Relaxed structures from a DFT study of interstitial H near the interface of amorphous HfO2 on amorphous SiO2

They can include metastable forms and reference structures, such as a clean host or a free molecule. Learned potentials proposed many of the starting structures, and made any amorphous part.

A periodic cell (HHf40O150Si35, net moment 1 μB), relaxed in r2SCAN:
226
Lattice="11 0 0 0 11 0 0 0 24.3671" pbc="T T T"
O 7.036 3.661 0.069
Si 8.003 2.351 0.182
Hf 8.053 7.322 0.17
Hf 3.327 10.759 0.213
O 1.227 3.249 0.566
O 0.819 8.729 0.59
O 7.039 1.226 0.909
Hf 4.337 7.595 0.883
O 9.311 2.761 1.091
Hf 10.592 4.588 1.148
O 6.252 8.005 1.205
O 1.645 0.27 1.273
O 9.044 8.697 1.404
Hf 7.265 10.062 1.444
Hf 10.83 10.395 1.396
O 8.731 5.771 1.464
O 3.478 9.287 1.845
O 3.989 0.896 1.862
O 9.008 0.108 2.042
Hf 2.245 2.107 2.076
O 0.645 5.855 2.258
O 4.178 3.38 2.511
O 3.446 6.699 2.453
Hf 5.652 1.953 2.684
O 0.158 1.408 2.93
O 5.835 10.786 2.899
O 7.376 3 2.965
O 0.209 9.149 3.03
Hf 9.231 1.869 3.129
Hf 7.932 4.952 3.216
Hf 1.617 7.582 3.21
O 9.823 4.074 3.255
O 7.508 9.088 3.271
O 1.563 3.468 3.412
Hf 9.358 8.316 3.439
Hf 3.693 10.443 3.49
O 6 5.51 3.599
Hf 4.034 5.095 3.663
O 2.534 0.999 3.921
Hf 0.413 4.986 4.314
O 8.121 0.568 4.426
O 8.353 6.665 4.354
O 10.918 7.087 4.399
O 2.771 8.748 4.444
O 5.363 1.694 4.622
O 2.236 5.975 4.595
Hf 6.665 10.104 4.743
Hf 1.109 1.989 4.988
O 9.969 2.234 5.208
O 4.688 10.186 5.193
O 3.912 3.905 5.32
O 9.233 9.127 5.353
O 7.631 4.398 5.451
O 6.184 8.213 5.467
Hf 6.587 6.239 5.648
O 4.526 6.321 5.552
O 0.314 0.131 5.742
O 1.302 3.849 5.843
O 10.15 5.229 6.039
Hf 9.263 0.257 6.07
Hf 4.137 8.375 6.101
Hf 9.855 7.249 6.19
Hf 4.462 2.226 6.327
O 2.458 1.644 6.609
Hf 9.05 3.562 6.581
Hf 2.748 5.174 6.556
O 7.264 10.47 6.816
O 8.271 1.737 7.087
O 8.048 6.793 7.066
O 0.473 8.028 7.124
H 7.08 9.608 7.231
O 2.802 9.745 7.334
Hf 0.842 10.056 7.313
O 3.167 7.041 7.437
O 4.939 0.591 7.525
O 5.912 2.951 7.607
O 9.789 10.33 7.804
O 3.426 3.712 7.945
O 5.126 8.775 7.878
O 10.976 3.024 8.012
O 1.258 5.503 8.034
O 5.815 5.793 8.116
Hf 6.736 1.118 8.335
Hf 1.84 2.272 8.467
O 8.763 4.217 8.496
O 0.896 0.484 8.738
Hf 1.694 7.398 8.796
Hf 4.04 10.361 8.927
Hf 7.793 6.046 8.951
Hf 5.092 4.068 9.237
Hf 10.82 4.628 9.215
O 9.787 6.486 9.267
Hf 4.918 7.392 9.326
O 3.35 1.297 9.481
O 3.205 8.517 9.641
O 0.447 8.945 9.555
O 6.123 10.478 9.596
O 8.464 1.214 9.667
O 6.96 7.645 9.783
Hf 10.081 10.867 9.763
O 3.777 5.824 9.919
O 5.989 2.239 10.042
O 6.864 4.677 10.233
O 1.39 3.549 10.263
O 1.077 6.29 10.507
Hf 7.99 2.996 10.62
O 9.073 9.302 10.65
O 9.856 3.75 10.915
Hf 10.419 7.696 10.879
O 3.995 3.664 11.012
Hf 7.066 9.373 11.009
O 10.827 0.914 11.207
O 3.904 10.596 11.244
O 5.136 8.339 11.284
Hf 4.177 1.685 11.382
Hf 2.59 5.088 11.45
Hf 0.287 2.648 11.896
O 8.984 6.668 11.9
Si 4.189 9.317 12.189
O 7.367 10.923 12.162
O 2.372 1.898 12.335
O 7.838 2.481 12.472
O 0.352 7.949 12.568
O 5.424 1.57 12.887
O 1.058 4.378 12.967
O 3.495 5.934 12.993
O 7.271 8.232 12.987
O 2.932 8.716 13.003
Si 6.993 1.212 13.052
Si 8.407 7.078 13.329
O 5.226 9.758 13.394
Si 1.853 1.453 13.844
O 0.337 1.966 13.79
O 1.964 10.88 13.996
Si 0.066 7.645 14.119
O 9.667 4.185 14.247
O 7.722 5.88 14.164
Si 6.169 8.691 14.154
O 9.462 7.825 14.315
Si 0.262 4.595 14.417
Si 4.329 6.059 14.364
O 5.366 7.328 14.415
Si 2.312 9.373 14.366
O 7.415 0.933 14.588
O 5.076 4.629 14.59
O 0.444 6.178 14.636
O 2.819 2.185 14.889
O 0.983 8.676 14.945
Si 8.422 4.775 15.133
O 7.045 9.403 15.312
O 3.409 9.334 15.549
O 7.236 3.824 15.734
O 3.471 6.304 15.736
O 0.725 3.922 15.811
Si 7.667 10.873 15.759
Si 5.617 3.926 15.955
O 9.222 10.931 16.245
O 4.963 2.47 16.269
Si 3.409 2.024 16.383
O 9.16 5.455 16.398
O 0.317 1.469 16.844
O 3.099 0.539 16.91
Si 3.369 9.965 17.035
O 6.86 0.298 17.084
Si 0.907 2.983 17.11
O 5.081 4.842 17.203
Si 4.203 6.22 17.19
O 2.511 2.956 17.363
O 5.312 7.372 17.442
Si 10.021 0.685 17.451
O 4.785 9.857 17.715
Si 8.952 5.742 17.966
O 2.374 9.101 17.968
O 9.158 1.839 18.229
O 7.633 6.586 18.168
Si 6.178 10.394 18.214
O 3.088 6.496 18.333
O 0.168 3.506 18.461
O 10.215 6.572 18.512
Si 6.447 7.536 18.586
O 7.015 9.054 18.576
O 10.395 10.609 18.609
O 8.719 4.369 18.775
Si 2.605 7.895 19.038
Si 9.697 3.131 19.061
O 5.96 0.291 19.517
O 1.226 7.628 19.77
Si 10.684 7.243 19.897
O 5.915 7.098 20.055
Si 9.894 10.217 20.107
O 3.669 8.38 20.176
O 9.869 8.608 20.23
O 8.415 10.786 20.407
Si 7.018 0.531 20.694
O 9.686 2.883 20.675
O 7.211 2.117 20.814
O 10.487 6.167 21.098
Si 4.734 7.543 21.074
O 10.888 10.895 21.195
Si 8.376 2.869 21.638
O 3.939 6.27 21.678
O 7.829 4.337 22.02
O 6.352 10.97 22.042
O 5.42 8.486 22.224
O 0.975 1.865 22.605
O 1.024 7.5 22.645
Si 0.41 0.329 22.654
O 5.208 4.217 22.654
Si 10.669 6.551 22.668
O 2.597 4.101 22.759
Si 3.878 5.133 22.854
O 8.573 2.05 23.041
Si 6.151 9.71 22.999
O 1.713 10.28 22.965
Si 6.691 4.62 23.154
O 9.419 7.409 23.158
Si 1.98 2.791 23.503
O 6.762 6.149 23.582
Si 1.589 8.676 23.561
O 10.796 5.291 23.685
O 3.191 8.613 23.83
O 7.523 9.316 23.77
O 10.431 0.028 23.877
O 3.121 1.777 24.059
O 3.922 5.916 24.258
O 5.282 10.242 24.281

A periodic cell (HHf40O150Si35, charge -1), relaxed in r2SCAN:
226
Lattice="11 0 0 0 11 0 0 0 24.3671" pbc="T T T"
O 7.029 3.707 0.046
Si 7.977 2.386 0.18
Hf 8.042 7.36 0.163
Hf 3.332 10.784 0.211
O 1.216 3.268 0.551
O 0.821 8.757 0.597
O 7.002 1.279 0.914
Hf 4.33 7.612 0.896
O 9.294 2.812 1.069
O 1.656 0.292 1.242
Hf 10.591 4.613 1.162
O 6.245 8.013 1.203
O 9.036 8.731 1.396
Hf 10.824 10.449 1.412
O 8.712 5.845 1.504
Hf 7.255 10.105 1.474
O 3.99 0.918 1.857
O 3.473 9.307 1.856
O 8.985 0.162 1.968
Hf 2.231 2.116 2.07
O 0.656 5.868 2.271
O 4.143 3.398 2.521
O 3.439 6.722 2.459
Hf 5.643 1.977 2.714
O 0.136 1.358 2.858
O 5.835 10.817 2.927
O 7.367 3.033 2.972
O 0.192 9.158 3.007
Hf 9.226 1.896 3.109
O 9.812 4.128 3.219
Hf 1.62 7.644 3.208
Hf 7.898 4.992 3.253
O 7.518 9.132 3.284
O 1.477 3.445 3.398
Hf 9.323 8.293 3.403
Hf 3.729 10.469 3.494
O 5.978 5.519 3.642
Hf 4.013 5.112 3.682
O 2.527 1.01 3.902
O 8.168 0.601 4.349
Hf 0.383 4.99 4.333
O 8.36 6.684 4.343
O 10.918 7.111 4.38
O 2.759 8.771 4.436
O 5.338 1.719 4.636
O 2.186 5.99 4.57
Hf 6.675 10.092 4.853
Hf 1.126 1.975 5.006
O 10.008 2.333 5.148
O 4.689 10.185 5.209
O 3.881 3.899 5.311
O 9.256 9.111 5.289
O 7.655 4.442 5.457
O 6.151 8.171 5.465
O 4.465 6.307 5.565
O 0.29 0.168 5.679
O 1.282 3.884 5.809
Hf 6.531 6.22 5.765
O 10.178 5.308 6.016
Hf 9.2 0.337 6.067
Hf 4.119 8.389 6.141
Hf 9.837 7.315 6.2
Hf 4.467 2.228 6.376
O 2.425 1.657 6.613
Hf 9.102 3.607 6.604
Hf 2.76 5.166 6.584
O 7.288 10.656 6.69
O 8.379 1.827 7.127
O 8.072 6.84 7.063
O 0.471 8.051 7.093
O 2.771 9.716 7.309
Hf 0.821 10.103 7.254
O 4.878 0.579 7.521
O 3.163 7.03 7.454
O 5.938 2.896 7.619
O 9.815 10.312 7.729
O 3.434 3.709 7.925
O 5.079 8.781 7.899
O 10.978 3.078 7.967
O 1.245 5.517 7.99
O 5.863 5.814 8.002
Hf 6.776 0.944 8.273
Hf 1.792 2.244 8.5
O 8.791 4.281 8.492
O 0.868 0.477 8.704
Hf 1.653 7.42 8.768
Hf 7.811 6.087 8.947
Hf 3.967 10.376 8.951
Hf 5.108 4.037 9.247
Hf 10.824 4.651 9.228
O 9.814 6.527 9.252
Hf 4.9 7.411 9.344
H 8.069 10.07 9.273
O 3.319 1.31 9.484
O 8.434 1.337 9.633
O 0.395 8.925 9.555
O 3.162 8.496 9.653
O 5.901 10.592 9.664
Hf 9.927 10.736 9.745
O 6.957 7.653 9.783
O 3.84 5.794 9.927
O 5.944 2.28 10.091
O 1.379 3.528 10.244
O 6.843 4.721 10.182
O 1.108 6.239 10.447
Hf 7.969 3.017 10.599
O 9.857 3.763 10.908
Hf 10.459 7.654 10.94
Hf 7.16 9.444 10.852
O 3.962 3.644 11.012
O 9.251 9.275 11.039
O 10.723 0.93 11.089
O 5.147 8.405 11.243
O 3.787 10.611 11.294
Hf 4.223 1.665 11.364
Hf 2.589 5.07 11.443
Hf 0.265 2.592 11.858
O 8.997 6.571 11.864
O 7.319 10.943 12.102
Si 4.202 9.338 12.188
O 2.361 1.882 12.307
O 7.833 2.487 12.461
O 0.502 7.683 12.588
O 5.416 1.581 12.922
O 7.299 8.215 12.92
Si 6.99 1.216 13.027
O 1.028 4.352 12.976
O 3.483 5.915 12.994
O 2.971 8.683 13.018
Si 8.415 7.052 13.267
O 5.234 9.766 13.403
Si 1.852 1.419 13.805
O 0.323 1.9 13.754
O 1.986 10.849 14.002
O 7.713 5.875 14.129
Si 0.113 7.541 14.131
Si 6.206 8.675 14.078
O 9.507 7.772 14.238
O 9.651 4.172 14.288
Si 4.343 6.066 14.342
Si 0.256 4.543 14.433
O 5.386 7.321 14.359
Si 2.327 9.338 14.361
O 7.457 0.904 14.55
O 5.079 4.632 14.581
O 0.455 6.108 14.764
O 2.799 2.158 14.872
O 0.989 8.638 14.92
Si 8.401 4.796 15.127
O 7.083 9.358 15.261
O 3.402 9.291 15.57
O 7.233 3.826 15.733
O 3.516 6.328 15.736
Si 7.663 10.834 15.715
O 0.694 3.825 15.818
Si 5.616 3.92 15.938
O 4.969 2.459 16.231
Si 3.424 2.002 16.348
O 9.201 10.88 16.262
O 9.072 5.539 16.399
O 3.173 0.517 16.901
O 0.332 1.382 16.86
O 6.793 0.259 17.006
Si 3.375 9.94 17.042
Si 0.917 2.901 17.112
O 5.071 4.811 17.203
Si 4.267 6.233 17.175
O 2.522 2.905 17.353
O 5.457 7.311 17.388
Si 10.021 0.618 17.454
O 4.77 9.763 17.769
Si 8.974 5.717 17.988
O 2.341 9.132 17.99
O 9.165 1.77 18.244
Si 6.175 10.363 18.176
O 3.186 6.571 18.335
O 7.715 6.571 18.405
O 0.197 3.415 18.479
O 10.281 6.494 18.515
O 7.064 9.056 18.538
Si 6.494 7.54 18.608
O 10.393 10.544 18.613
O 8.751 4.3 18.717
Si 9.714 3.069 19.057
Si 2.617 7.929 19.051
O 5.99 0.276 19.475
O 1.25 7.58 19.771
Si 10.709 7.2 19.897
O 5.867 7.172 20.056
Si 9.9 10.175 20.117
O 3.629 8.446 20.223
O 9.889 8.564 20.229
O 8.421 10.741 20.43
Si 7.026 0.507 20.674
O 9.685 2.86 20.677
O 7.219 2.093 20.786
O 10.501 6.15 21.119
Si 4.701 7.593 21.095
O 10.896 10.876 21.191
Si 8.364 2.858 21.627
O 3.914 6.305 21.681
O 7.814 4.332 21.979
O 6.327 10.97 22.016
O 5.404 8.503 22.256
Si 0.42 0.336 22.646
O 0.982 1.876 22.586
O 5.203 4.254 22.625
Si 10.66 6.582 22.678
O 1.022 7.521 22.653
O 2.59 4.126 22.755
Si 3.871 5.161 22.849
O 8.539 2.055 23.04
Si 6.147 9.735 23.011
O 1.725 10.293 22.956
Si 6.691 4.649 23.121
O 9.412 7.453 23.144
Si 1.978 2.808 23.492
O 6.785 6.179 23.535
Si 1.589 8.698 23.571
O 10.764 5.333 23.71
O 3.192 8.631 23.839
O 7.518 9.349 23.776
O 10.443 0.046 23.869
O 3.126 1.802 24.042
O 3.931 5.932 24.258
O 5.287 10.277 24.291

A periodic cell (HHf40O150Si35, charge -1), relaxed in r2SCAN:
226
Lattice="11 0 0 0 11 0 0 0 24.3671" pbc="T T T"
O 7.044 3.706 0.049
Si 7.997 2.383 0.172
Hf 8.08 7.353 0.165
Hf 3.36 10.787 0.188
O 1.257 3.257 0.547
O 0.829 8.764 0.56
O 7.021 1.269 0.893
Hf 4.368 7.631 0.886
O 9.323 2.807 1.046
Hf 10.617 4.613 1.143
O 1.692 0.282 1.211
O 6.288 8.006 1.223
O 9.07 8.717 1.401
Hf 10.854 10.448 1.393
O 8.757 5.805 1.451
Hf 7.289 10.093 1.472
O 4.019 0.913 1.84
O 3.484 9.298 1.857
O 9.012 0.16 1.956
Hf 2.25 2.1 2.066
O 0.679 5.871 2.264
O 3.484 6.73 2.447
O 4.177 3.399 2.511
Hf 5.676 1.979 2.683
O 0.18 1.354 2.799
O 7.409 3.014 2.946
O 5.88 10.819 2.915
O 0.245 9.164 2.987
Hf 9.277 1.891 3.089
O 9.851 4.118 3.205
Hf 7.931 4.986 3.214
Hf 1.681 7.662 3.208
O 7.584 9.147 3.295
O 1.522 3.434 3.405
Hf 9.385 8.295 3.416
Hf 3.77 10.466 3.489
O 6.011 5.52 3.622
Hf 4.048 5.119 3.667
O 2.566 1.006 3.898
Hf 0.434 5.006 4.306
O 8.419 6.673 4.27
O 8.24 0.598 4.361
O 10.992 7.138 4.404
O 2.792 8.787 4.442
O 5.384 1.728 4.614
O 2.236 5.995 4.552
Hf 6.732 10.097 4.844
Hf 1.201 2.002 5.023
O 10.091 2.304 5.114
O 4.75 10.179 5.185
O 3.934 3.928 5.315
O 9.348 9.104 5.31
O 7.691 4.436 5.384
O 6.207 8.176 5.444
O 4.487 6.34 5.556
O 0.386 0.164 5.685
Hf 6.567 6.223 5.738
O 1.335 3.912 5.81
O 10.226 5.314 5.963
Hf 9.303 0.314 6.057
Hf 9.929 7.318 6.24
Hf 4.183 8.396 6.156
Hf 4.539 2.262 6.348
Hf 9.14 3.616 6.5
O 2.513 1.702 6.612
Hf 2.807 5.195 6.601
O 7.39 10.626 6.687
O 8.115 6.852 7.006
O 8.483 1.817 7.121
O 0.558 8.051 7.167
O 2.905 9.811 7.219
Hf 0.952 10.069 7.219
O 4.976 0.586 7.463
O 3.207 7.039 7.516
O 6.053 2.878 7.566
O 9.905 10.302 7.753
O 3.525 3.763 7.949
O 5.918 5.735 7.867
O 5.143 8.733 7.902
O 0.065 3.01 7.973
O 1.254 5.514 8.01
Hf 6.86 0.961 8.166
O 8.918 4.359 8.302
Hf 1.88 2.27 8.499
O 1.012 0.427 8.709
Hf 7.781 6.069 8.886
Hf 4.098 10.38 8.897
Hf 1.714 7.345 8.952
Hf 5.278 4.019 9.233
Hf 10.806 4.641 9.183
O 9.751 6.551 9.19
Hf 4.814 7.334 9.355
O 3.419 1.326 9.466
O 6.136 10.476 9.54
O 8.478 1.031 9.617
O 3.165 8.676 9.596
O 0.425 8.887 9.685
Hf 10.18 10.715 9.727
O 6.919 7.624 9.759
O 7.149 4.471 10.047
O 3.196 6.195 9.985
O 5.997 2.196 10.087
H 5.354 5.697 10.182
O 1.404 3.512 10.257
O 0.801 6.129 10.547
Hf 8.033 2.754 10.626
O 9.038 9.268 10.664
O 9.846 3.648 10.829
O 4.007 3.775 10.908
Hf 10.318 7.613 10.904
Hf 7.033 9.357 10.937
O 10.822 0.887 11.141
Hf 4.222 1.762 11.347
O 5.091 8.374 11.266
O 3.95 10.678 11.274
Hf 2.495 5.079 11.46
Hf 0.287 2.611 11.85
O 8.89 6.606 11.937
Si 4.171 9.368 12.183
O 7.246 10.889 12.157
O 2.391 1.96 12.321
O 7.868 2.399 12.515
O 0.339 7.851 12.561
O 5.399 1.634 12.922
O 0.953 4.37 12.966
O 3.414 5.893 13.035
O 7.214 8.222 13.001
O 2.893 8.74 12.956
Si 6.942 1.176 13.071
Si 8.342 7.07 13.355
O 5.164 9.756 13.444
Si 1.864 1.473 13.813
O 0.33 1.924 13.75
O 2.01 10.904 13.987
Si 0.032 7.622 14.111
O 7.664 5.899 14.237
Si 6.112 8.672 14.161
O 9.599 4.178 14.274
O 9.428 7.827 14.303
Si 2.287 9.377 14.332
Si 0.194 4.588 14.418
Si 4.271 6.039 14.38
O 5.301 7.312 14.419
O 7.361 0.882 14.606
O 5.038 4.619 14.622
O 0.389 6.167 14.685
O 2.794 2.219 14.884
O 0.941 8.697 14.897
Si 8.373 4.774 15.169
O 6.99 9.361 15.344
O 3.36 9.293 15.542
O 7.197 3.817 15.778
O 0.676 3.891 15.798
O 3.43 6.284 15.768
Si 7.621 10.829 15.773
Si 5.579 3.917 15.983
O 4.929 2.458 16.298
O 9.181 10.893 16.253
Si 3.373 2.018 16.374
O 9.134 5.441 16.43
O 0.275 1.445 16.837
O 3.063 0.523 16.873
Si 3.335 9.951 17.013
O 6.834 0.284 17.103
Si 0.865 2.96 17.095
O 5.044 4.829 17.238
Si 4.175 6.211 17.21
Si 9.978 0.667 17.445
O 2.467 2.931 17.365
O 5.294 7.36 17.446
O 4.749 9.856 17.707
Si 8.933 5.737 17.993
O 2.346 9.104 17.969
O 9.118 1.83 18.217
O 7.619 6.587 18.197
Si 6.137 10.386 18.225
O 0.133 3.489 18.449
O 3.074 6.505 18.364
O 10.199 6.57 18.529
Si 6.422 7.529 18.594
O 6.978 9.05 18.59
O 10.359 10.603 18.611
O 8.696 4.364 18.802
Si 2.591 7.912 19.05
Si 9.668 3.114 19.055
O 5.924 0.275 19.536
O 1.208 7.653 19.777
Si 10.671 7.254 19.907
O 5.887 7.094 20.062
Si 9.873 10.224 20.116
O 3.658 8.411 20.18
O 9.848 8.614 20.241
O 8.392 10.788 20.419
Si 6.993 0.536 20.702
O 9.672 2.855 20.666
O 7.188 2.124 20.796
O 10.494 6.178 21.108
Si 4.721 7.571 21.082
O 10.882 10.912 21.181
Si 8.358 2.868 21.625
O 3.916 6.308 21.687
O 7.832 4.348 21.99
O 6.337 10.995 22.063
O 5.431 8.512 22.216
Si 0.434 0.348 22.633
O 1.003 1.885 22.575
O 5.221 4.264 22.63
O 1.06 7.512 22.633
Si 10.695 6.579 22.672
O 2.613 4.129 22.755
Si 3.887 5.166 22.857
O 1.737 10.295 22.919
O 8.544 2.054 23.027
Si 6.171 9.721 23.012
Si 6.707 4.659 23.131
O 9.455 7.449 23.157
Si 2.009 2.803 23.483
O 6.796 6.19 23.542
Si 1.611 8.704 23.545
O 10.814 5.318 23.684
O 3.213 8.643 23.824
O 7.548 9.333 23.765
O 10.463 0.061 23.859
O 3.165 1.788 23.999
O 3.952 5.945 24.261
O 5.312 10.221 24.311

A periodic cell (HHf40O150Si35, charge -1), relaxed in r2SCAN:
226
Lattice="11 0 0 0 11 0 0 0 24.3671" pbc="T T T"
O 7.022 3.724 0.04
Si 7.97 2.402 0.172
Hf 8.035 7.379 0.167
Hf 3.305 10.783 0.239
O 1.194 3.277 0.571
O 0.775 8.747 0.552
O 6.987 1.292 0.901
Hf 4.323 7.624 0.926
O 9.291 2.832 1.052
Hf 10.573 4.648 1.162
O 6.245 8.047 1.233
O 1.605 0.29 1.255
O 9.041 8.74 1.411
Hf 10.797 10.403 1.371
O 8.706 5.841 1.465
Hf 7.267 10.135 1.475
O 9.006 0.21 1.941
O 3.944 0.907 1.877
O 3.442 9.304 1.874
Hf 2.198 2.117 2.093
O 0.622 5.89 2.3
O 4.129 3.368 2.511
O 3.388 6.724 2.461
Hf 5.627 1.98 2.686
O 0.16 1.435 2.923
O 7.355 3.036 2.935
O 5.801 10.825 2.894
O 0.203 9.157 3.013
Hf 9.246 1.936 3.099
O 9.792 4.146 3.212
Hf 7.846 4.997 3.199
Hf 1.62 7.639 3.269
O 7.61 9.292 3.31
O 1.508 3.491 3.425
Hf 9.333 8.327 3.449
O 5.935 5.545 3.461
Hf 3.684 10.46 3.531
Hf 3.982 5.112 3.651
O 2.525 1.028 3.937
O 8.318 6.715 4.3
O 8.2 0.666 4.364
Hf 0.356 4.994 4.355
O 10.895 7.112 4.443
O 2.776 8.762 4.475
O 5.429 1.696 4.64
O 2.154 5.994 4.596
Hf 6.628 10.255 4.811
Hf 1.12 2.014 5.03
O 9.993 2.399 5.182
O 6.116 8.297 5.156
O 3.867 3.861 5.292
O 4.636 10.276 5.261
O 7.558 4.475 5.376
O 4.452 6.256 5.433
O 9.308 9.099 5.362
Hf 6.525 6.386 5.642
O 0.276 0.207 5.701
O 1.282 3.906 5.843
O 10.139 5.288 6.04
Hf 9.199 0.372 6.096
Hf 4.253 8.395 6.175
Hf 9.817 7.303 6.27
Hf 4.487 2.223 6.351
Hf 8.957 3.663 6.532
O 2.448 1.662 6.62
Hf 2.802 5.162 6.563
O 7.278 10.688 6.683
H 5.601 7.265 7.029
O 8.019 6.768 7.076
O 0.476 8.042 7.131
O 8.387 1.849 7.171
Hf 0.818 10.088 7.234
O 2.74 9.697 7.375
O 3.292 7.007 7.504
O 4.856 0.628 7.591
O 5.963 2.892 7.608
O 9.804 10.349 7.783
O 3.466 3.706 7.94
O 0.056 3.034 8.044
O 1.3 5.538 7.985
O 5.061 9.018 7.953
Hf 6.757 0.991 8.258
O 5.872 5.596 8.261
Hf 1.869 2.263 8.505
O 8.82 4.251 8.466
O 0.947 0.453 8.714
Hf 1.714 7.439 8.774
Hf 7.801 5.999 9.024
Hf 3.955 10.377 8.994
Hf 4.931 7.372 9.14
Hf 10.867 4.645 9.193
O 9.821 6.519 9.181
Hf 5.138 3.991 9.302
O 3.36 1.362 9.562
O 0.444 8.953 9.583
O 8.46 1.111 9.654
O 6.935 7.662 9.683
O 3.199 8.484 9.668
O 6.095 10.53 9.655
Hf 10.117 10.819 9.751
O 3.835 5.825 9.968
O 6.009 2.209 10.093
O 1.441 3.586 10.284
O 6.953 4.602 10.31
O 1.085 6.284 10.446
Hf 8.034 2.896 10.61
O 9.079 9.274 10.646
Hf 10.418 7.667 10.838
O 9.885 3.74 10.882
Hf 7.046 9.359 10.955
O 4.031 3.664 11.104
O 10.844 0.947 11.155
O 5.144 8.34 11.235
O 3.874 10.595 11.277
Hf 4.233 1.682 11.43
Hf 2.641 5.119 11.435
O 8.918 6.625 11.779
Hf 0.322 2.665 11.882
Si 4.185 9.278 12.163
O 7.376 10.835 12.213
O 2.39 1.891 12.349
O 7.923 2.392 12.469
O 0.364 7.773 12.543
O 5.483 1.543 12.939
O 7.241 8.168 12.943
O 1.037 4.376 13.006
O 3.485 5.931 13.045
O 2.906 8.688 12.966
Si 7.047 1.155 13.066
Si 8.368 7.001 13.23
O 5.196 9.699 13.404
Si 1.85 1.432 13.836
O 0.337 1.95 13.78
O 1.957 10.858 13.991
O 7.695 5.786 14.053
Si 0.048 7.56 14.097
Si 6.177 8.648 14.127
O 9.435 7.721 14.226
O 9.669 4.161 14.334
Si 2.278 9.338 14.324
Si 4.335 6.037 14.4
Si 0.269 4.561 14.462
O 5.391 7.288 14.456
O 7.479 0.908 14.609
O 5.064 4.595 14.622
O 0.44 6.142 14.732
O 2.814 2.145 14.903
O 0.924 8.662 14.877
Si 8.389 4.781 15.127
O 7.076 9.36 15.274
O 3.357 9.266 15.526
O 7.237 3.805 15.749
Si 7.704 10.814 15.747
O 3.506 6.283 15.795
O 0.733 3.879 15.858
Si 5.62 3.88 15.97
O 9.258 10.85 16.245
O 4.986 2.41 16.263
Si 3.433 1.969 16.378
O 9.012 5.601 16.377
O 0.352 1.401 16.841
O 3.147 0.482 16.907
Si 3.382 9.903 17.004
O 6.894 0.228 17.077
Si 0.942 2.913 17.129
O 5.077 4.762 17.242
Si 4.255 6.173 17.234
Si 10.054 0.616 17.44
O 2.545 2.888 17.38
O 5.427 7.264 17.472
O 4.821 9.753 17.642
Si 8.967 5.726 17.977
O 2.389 9.075 17.97
O 9.189 1.763 18.224
Si 6.184 10.33 18.191
O 3.161 6.497 18.387
O 0.221 3.403 18.502
O 7.71 6.546 18.461
O 10.277 6.505 18.498
O 7.03 9.014 18.61
O 10.425 10.549 18.604
O 8.771 4.286 18.662
Si 6.477 7.494 18.68
Si 9.724 3.062 19.046
Si 2.622 7.89 19.06
O 5.946 0.241 19.485
O 1.238 7.598 19.769
Si 10.695 7.212 19.886
O 5.866 7.109 20.128
Si 9.899 10.188 20.101
O 3.647 8.425 20.211
O 9.875 8.577 20.212
O 8.417 10.763 20.387
Si 7.01 0.505 20.659
O 9.66 2.867 20.664
O 7.197 2.094 20.762
O 10.477 6.164 21.107
Si 4.689 7.582 21.13
O 10.891 10.888 21.178
Si 8.336 2.863 21.611
O 3.87 6.322 21.727
O 7.787 4.338 21.963
O 6.342 10.973 22.016
O 5.388 8.518 22.27
Si 0.414 0.341 22.637
O 0.97 1.884 22.595
O 5.189 4.272 22.631
O 1.017 7.531 22.618
Si 10.651 6.597 22.668
O 2.578 4.131 22.788
Si 3.855 5.167 22.885
O 1.722 10.298 22.948
O 8.514 2.065 23.026
Si 6.132 9.751 23.02
Si 6.68 4.668 23.117
O 9.406 7.467 23.146
Si 1.957 2.812 23.517
O 6.78 6.199 23.531
Si 1.581 8.698 23.55
O 10.773 5.352 23.702
O 10.423 0.04 23.844
O 7.505 9.366 23.786
O 3.175 8.623 23.858
O 3.098 1.8 24.068
O 3.939 5.933 24.296
O 5.258 10.299 24.283
